Relaxed structures: BaTiO3/K0.5Ag0.5TaO3 on BaTiO3(001)

Each layer is strained to the substrate's lattice, and an alloy is one ordered cell. In a superlattice, the layers' middles were held while the interfaces relaxed.

Bulk K0.5Ag0.5TaO3, strained in its (001) plane, started from a⁻a⁻c⁻ tilts (K0.5Ag0.5TaO3), relaxed in r2SCAN:
{"group": "P2/c", "cell": {"a": 5.649, "b": 5.649, "c": 7.93, "beta": 90.0}, "sites": [["Ag", "2e", 0, 0.0001, 0.75], ["K", "2f", 0.5, 0.5, 0.75], ["O", "2e", 0, 0.4999, 0.75], ["O", "2f", 0.5, 0, 0.75], ["O", "4g", 0.25, 0.25, 0], ["O", "4g", 0.2502, 0.2502, 0.5], ["Ta", "2c", 0, 0.5, 0], ["Ta", "2d", 0.5, 0, 0]]}

A superlattice of the two layers (6 Ag, 11 Ba, 7 K, 72 O, 13 Ta and 11 Ti atoms), relaxed in r2SCAN:
120
Lattice="5.649 0 0 0 5.649 0 0 0 47.7402" pbc="T T T"
O 1.399 1.409 0.012
O 4.229 1.411 0.013
O 1.398 4.242 0.012
O 4.229 4.24 0.013
O 0.016 0 2.019
Ba 2.81 0 2.003
O 2.832 2.825 1.975
Ba 5.638 2.824 1.996
Ti 5.544 0 3.96
O 1.473 1.437 3.997
O 4.288 1.396 3.994
Ti 2.723 2.824 4.027
O 1.473 4.212 3.997
O 4.288 4.253 3.994
O 0.015 0 6.01
Ba 2.809 0 6.004
O 2.839 2.824 5.99
Ba 5.631 2.824 6.003
Ti 0 0 7.988
O 1.412 1.412 7.987
O 4.237 1.412 7.988
Ti 2.825 2.825 7.988
O 1.412 4.237 7.987
O 4.237 4.237 7.988
O 0 0 9.984
Ba 2.825 0 9.984
Ba 0 2.824 9.984
O 2.824 2.824 9.984
Ti 0 0 11.981
O 1.412 1.412 11.982
O 4.237 1.412 11.981
Ti 2.825 2.825 11.981
O 1.412 4.237 11.982
O 4.237 4.237 11.981
O 0 0 13.978
Ba 2.824 0 13.978
Ba 0 2.825 13.978
O 2.825 2.825 13.978
O 1.432 1.469 15.974
O 4.218 1.469 15.974
Ti 2.824 2.726 15.972
O 1.394 4.295 15.975
O 4.255 4.295 15.975
Ti 0 5.551 15.969
O 0 -0.001 17.972
Ba 2.824 0.01 17.993
Ba 0 2.83 17.962
O 2.824 2.825 17.971
Ti 0 0.121 19.941
Ti 2.824 2.948 19.946
O 1.376 1.363 19.959
O 4.273 1.364 19.959
O 1.427 4.167 19.955
O 4.221 4.168 19.955
K 2.825 0.019 21.888
Ba 0 2.842 21.885
O 2.824 2.812 21.996
O 0 5.637 21.999
O 1.401 1.426 23.963
O 4.249 1.427 23.964
Ta 2.825 2.823 23.956
O 1.405 4.231 23.963
O 4.242 4.232 23.962
Ta 0 5.648 23.954
O 0 0 25.949
O 2.824 2.823 25.948
K 2.824 5.646 25.945
Ag 0 2.816 26.008
O 1.413 1.409 27.927
O 4.235 1.408 27.927
Ta 2.824 2.818 27.922
O 1.413 4.234 27.927
O 4.237 4.234 27.926
Ta 0 5.642 27.921
Ag 0 2.825 29.912
O 2.825 2.824 29.904
O 0 5.647 29.903
K 2.824 5.647 29.903
Ta 0 0 31.879
O 1.414 1.411 31.879
O 4.237 1.412 31.879
Ta 2.825 2.825 31.879
O 1.412 4.237 31.879
O 4.235 4.238 31.879
O 0 0 33.862
K 2.824 0 33.862
Ag 0 2.824 33.862
O 2.824 2.824 33.862
Ta 0 0 35.844
O 1.414 1.411 35.845
O 4.237 1.412 35.844
Ta 2.825 2.825 35.844
O 1.412 4.237 35.844
O 4.235 4.238 35.844
O 0 0 37.827
K 2.825 0 37.827
Ag 0 2.825 37.827
O 2.825 2.825 37.827
Ta 0.001 0 39.814
O 1.413 1.413 39.807
O 4.235 1.412 39.807
Ta 2.825 2.825 39.797
O 1.413 4.237 39.808
O 4.235 4.237 39.807
K 2.823 0 41.787
O 5.648 0 41.791
O 2.825 2.825 41.783
Ag 5.646 2.825 41.793
Ta 2.818 2.824 43.746
Ta 5.644 0 43.784
O 1.413 1.411 43.767
O 4.236 1.412 43.77
O 1.414 4.238 43.767
O 4.236 4.237 43.77
O 2.817 2.825 45.734
O 0.003 0 45.764
K 2.828 0 45.758
Ag 0.002 2.823 45.795
Ta 2.848 2.822 47.68
Ti 0.033 5.645 47.65
